Relaxed structures from a DFT study of Ir (Fm-3m)

They can include metastable forms and reference structures, such as a clean host or a free molecule. Learned potentials proposed many of the starting structures, and made any amorphous part.

A crystal (Ir), relaxed in rev-vdW-DF2:
1
Lattice="0 1.9294 1.9294 1.9294 0 1.9294 1.9294 1.9294 0" pbc="T T T"
Ir 0 0 0

A crystal (Ir), relaxed in r2SCAN+rVV10:
1
Lattice="0 1.9169 1.9169 1.9169 0 1.9169 1.9169 1.9169 0" pbc="T T T"
Ir 0 0 0

A crystal (Ir), relaxed in optB88-vdW:
1
Lattice="0 1.9401 1.9401 1.9401 0 1.9401 1.9401 1.9401 0" pbc="T T T"
Ir 0 0 0

A crystal (Ir), relaxed in RPBE:
1
Lattice="0 1.943 1.943 1.943 0 1.943 1.943 1.943 0" pbc="T T T"
Ir 0 0 0
